Relaxed point defects in GaAs (F-43m)

Each is one defect in a periodic cell, named by the atoms that it adds and removes. Nearby atoms may have rearranged, and its site needn't be the most stable one. Unless it was free, the lattice is the bulk crystal's, which may come from another functional.

One interstitial In atom (As27Ga27In, charge +3), loosely relaxed in r2SCAN:
55
Lattice="-8.4997 0 8.4997 0 8.4997 8.4997 -8.4997 8.4997 0" pbc="T T T"
Ga -2.8 2.822 0.034
Ga -5.704 5.722 0.032
Ga -8.494 8.529 0.036
Ga -2.806 0.049 2.809
Ga -0.015 2.829 2.812
Ga -5.662 2.866 2.842
Ga -8.479 5.719 2.81
Ga -2.84 5.681 2.841
Ga -5.695 8.504 2.813
As -4.252 4.276 4.247
As -7.077 7.098 4.258
As -9.925 9.952 4.256
Ga -8.514 8.513 5.613
Ga -5.712 0.052 5.721
Ga -8.476 2.814 5.722
Ga -2.842 2.868 5.653
Ga -5.658 5.684 5.655
Ga -0.019 5.738 5.726
Ga -2.782 8.501 5.726
Ga -11.24 5.79 5.772
Ga -5.791 11.226 5.808
As -7.072 4.28 7.078
As -4.253 7.097 7.078
As -9.879 7.152 7.128
As -7.157 9.864 7.147
As -12.744 9.953 7.076
As -9.926 12.77 7.077
Ga -5.702 2.821 8.481
Ga -8.525 5.629 8.482
Ga -2.787 5.735 8.483
Ga -11.402 8.501 8.486
Ga -5.609 8.533 8.491
Ga -8.492 11.412 8.491
As -7.197 7.211 9.812
As -9.821 9.827 9.814
As -9.922 4.275 9.933
As -12.75 7.096 9.933
As -15.579 9.942 9.928
As -4.259 9.948 9.93
As -12.746 12.778 9.86
As -7.081 12.767 9.93
As -9.91 15.616 9.927
Ga -5.818 5.863 11.173
Ga -11.161 11.209 11.18
Ga -8.504 8.523 11.413
In -12.78 12.749 12.693
As -9.864 12.747 12.749
As -12.781 15.665 12.744
As -9.924 7.095 12.756
As -12.725 9.888 12.757
As -7.078 9.951 12.752
As -15.63 12.797 12.757
As -9.9 9.929 15.616
As -12.763 12.76 15.639
As -15.593 15.624 15.615

One interstitial In atom (As27Ga27In, charge +1), loosely relaxed in r2SCAN:
55
Lattice="-8.4997 0 8.4997 0 8.4997 8.4997 -8.4997 8.4997 0" pbc="T T T"
Ga -2.798 2.8 0.034
Ga -5.675 5.674 0.037
Ga -8.484 8.489 0.016
Ga -5.651 2.821 2.836
Ga -8.465 5.669 2.836
Ga -2.814 5.651 2.837
Ga -11.299 8.52 2.83
Ga -5.671 8.454 2.828
Ga -8.508 11.302 2.83
As -4.231 4.235 4.25
As -7.06 7.057 4.259
As -9.905 9.912 4.261
Ga -8.485 8.481 5.636
Ga -8.465 2.806 5.692
Ga -5.642 5.647 5.672
Ga -14.167 8.513 5.694
Ga -2.799 8.466 5.696
Ga -11.32 11.325 5.674
Ga -8.505 14.173 5.699
Ga -11.202 5.784 5.818
Ga -5.788 11.183 5.823
As -7.056 4.233 7.086
As -4.232 7.063 7.091
As -12.731 9.91 7.093
As -9.91 12.741 7.092
As -9.813 7.15 7.168
As -7.166 9.814 7.175
Ga -8.473 5.615 8.502
Ga -11.346 8.493 8.507
Ga -5.619 8.478 8.504
Ga -14.165 11.305 8.492
Ga -8.496 11.358 8.512
Ga -11.299 14.174 8.496
As -9.896 4.238 9.924
As -12.727 7.07 9.924
As -7.127 7.124 9.858
As -15.567 9.901 9.929
As -9.847 9.852 9.866
As -4.241 9.901 9.922
As -12.735 12.741 9.853
As -7.074 12.736 9.93
As -9.897 15.576 9.932
Ga -5.761 5.781 11.239
Ga -11.212 11.204 11.242
Ga -8.482 8.488 11.371
As -9.899 7.07 12.751
As -12.745 9.818 12.77
As -7.068 9.907 12.75
As -15.648 12.733 12.769
In -12.749 12.73 12.796
As -9.832 12.744 12.772
As -12.727 15.655 12.768
As -9.896 9.901 15.596
As -15.569 15.578 15.597
As -12.739 12.735 15.678

One interstitial In atom (As27Ga27In, charge -1), relaxed in r2SCAN:
55
Lattice="-8.4997 0 8.4997 0 8.4997 8.4997 -8.4997 8.4997 0" pbc="T T T"
Ga -2.796 0.041 2.826
Ga -0.065 2.795 2.832
Ga -8.432 5.699 2.833
Ga -5.701 8.454 2.826
As -4.25 4.247 4.228
As -7.068 7.081 4.26
As -9.931 9.916 4.259
Ga -8.5 8.498 5.648
Ga -5.659 0.022 5.667
Ga -8.471 2.847 5.662
Ga -2.844 2.836 5.665
Ga -0.027 5.648 5.663
Ga -5.655 5.661 5.664
Ga -2.839 8.474 5.665
Ga -11.193 5.808 5.821
Ga -5.801 11.182 5.819
As -7.063 4.239 7.08
As -4.234 7.066 7.084
As -12.766 9.932 7.086
As -9.936 12.758 7.081
As -9.817 7.177 7.187
As -7.183 9.819 7.186
Ga -5.689 2.817 8.508
Ga -8.472 5.627 8.508
Ga -11.363 8.531 8.508
Ga -5.636 8.466 8.507
Ga -2.812 11.307 8.495
Ga -8.528 11.369 8.509
Ga -11.311 14.18 8.507
As -12.752 12.751 9.823
As -9.921 4.24 9.892
As -12.754 7.085 9.892
As -7.112 7.102 9.886
As -15.606 9.901 9.911
As -9.893 9.901 9.891
As -4.244 9.908 9.892
As -7.076 12.753 9.892
As -9.891 15.592 9.912
Ga -11.333 5.667 11.303
Ga -5.756 5.746 11.299
Ga -8.502 8.5 11.343
Ga -11.253 11.26 11.302
Ga -5.665 11.326 11.303
As -9.92 7.076 12.737
As -7.078 9.918 12.737
As -12.799 9.8 12.75
As -15.702 12.681 12.753
In -12.756 12.754 12.788
As -9.797 12.813 12.753
As -12.698 15.696 12.751
As -9.907 9.912 15.549
As -15.588 15.58 15.549
As -12.748 12.745 15.645
Ga -8.498 8.495 16.979
Ga -14.184 14.185 16.995

One interstitial In atom (As27Ga27In, atomic moments summing to 0.6 μB), loosely relaxed in r2SCAN:
55
Lattice="-8.4997 0 8.4997 0 8.4997 8.4997 -8.4997 8.4997 0" pbc="T T T"
Ga -2.8 2.8 0.02
Ga -5.672 5.675 0.023
Ga -8.484 8.487 0.009
Ga -8.442 5.681 2.842
Ga -5.677 8.447 2.835
Ga -11.291 8.527 2.836
Ga -8.527 11.291 2.839
As -4.232 4.235 4.243
As -7.055 7.063 4.264
As -9.91 9.908 4.264
Ga -8.484 8.483 5.643
Ga -8.465 2.822 5.684
Ga -5.641 5.648 5.672
Ga -14.155 8.51 5.688
Ga -2.813 8.466 5.687
Ga -11.323 11.323 5.674
Ga -8.507 14.153 5.688
Ga -11.193 5.792 5.821
Ga -5.785 11.179 5.827
As -7.052 4.229 7.088
As -4.227 7.059 7.092
As -12.741 9.916 7.094
As -9.917 12.744 7.093
As -9.807 7.157 7.179
As -7.167 9.812 7.183
Ga -8.466 5.616 8.509
Ga -11.345 8.506 8.511
Ga -5.622 8.467 8.509
Ga -14.169 11.305 8.505
Ga -8.505 11.356 8.515
Ga -11.299 14.173 8.506
As -12.737 12.742 9.839
As -9.898 4.232 9.914
As -12.731 7.073 9.913
As -7.11 7.105 9.879
As -15.576 9.896 9.928
As -9.863 9.87 9.885
As -4.236 9.9 9.913
As -7.07 12.74 9.917
As -9.89 15.578 9.93
Ga -11.314 5.654 11.324
Ga -5.749 5.756 11.276
Ga -11.227 11.227 11.274
Ga -5.653 11.318 11.324
Ga -8.484 8.487 11.363
As -9.902 7.067 12.752
As -12.766 9.803 12.764
As -7.066 9.907 12.752
As -15.668 12.7 12.768
In -12.743 12.735 12.792
As -9.807 12.774 12.767
As -12.705 15.672 12.763
As -9.894 9.899 15.582
As -15.574 15.575 15.581
As -12.737 12.737 15.666

One interstitial In atom (As27Ga27In, charge +2, atomic moments summing to 0.6 μB), loosely relaxed in r2SCAN:
55
Lattice="-8.4997 0 8.4997 0 8.4997 8.4997 -8.4997 8.4997 0" pbc="T T T"
Ga -2.81 2.832 0.03
Ga -5.694 5.714 0.029
Ga -2.814 0.051 2.814
Ga -0.022 2.836 2.816
Ga -5.669 2.861 2.836
Ga -8.479 5.71 2.817
Ga -5.69 8.497 2.816
As -4.254 4.275 4.245
As -7.078 7.097 4.254
As -9.927 9.951 4.252
Ga -8.509 8.519 5.619
Ga -5.7 0.047 5.701
Ga -8.48 2.827 5.703
Ga -2.843 2.865 5.658
Ga -5.661 5.684 5.661
Ga -0.02 5.723 5.707
Ga -2.798 8.501 5.708
Ga -11.228 5.805 5.786
Ga -5.787 11.225 5.809
As -7.075 4.275 7.08
As -4.252 7.097 7.081
As -9.856 7.171 7.139
As -7.164 9.861 7.15
As -12.751 9.95 7.078
As -9.928 12.774 7.078
Ga -8.497 0.026 8.521
Ga -5.695 2.83 8.485
Ga -8.511 5.644 8.486
Ga -2.802 5.722 8.487
Ga -11.384 8.516 8.487
Ga -5.622 8.527 8.492
Ga -8.499 11.403 8.49
As -7.169 7.186 9.828
As -9.837 9.855 9.827
As -9.919 4.278 9.924
As -12.745 7.101 9.923
As -15.584 9.938 9.927
As -4.26 9.945 9.923
As -12.747 12.774 9.853
As -7.085 12.769 9.923
As -9.912 15.613 9.927
Ga -5.807 5.839 11.2
Ga -11.185 11.21 11.203
Ga -11.336 5.686 11.336
Ga -8.502 8.522 11.385
As -9.92 7.101 12.749
As -7.084 9.945 12.747
In -12.767 12.756 12.724
As -12.74 9.868 12.758
As -15.647 12.781 12.761
As -9.856 12.762 12.755
As -12.764 15.675 12.751
As -9.907 9.934 15.604
As -15.59 15.616 15.602
As -12.753 12.77 15.65
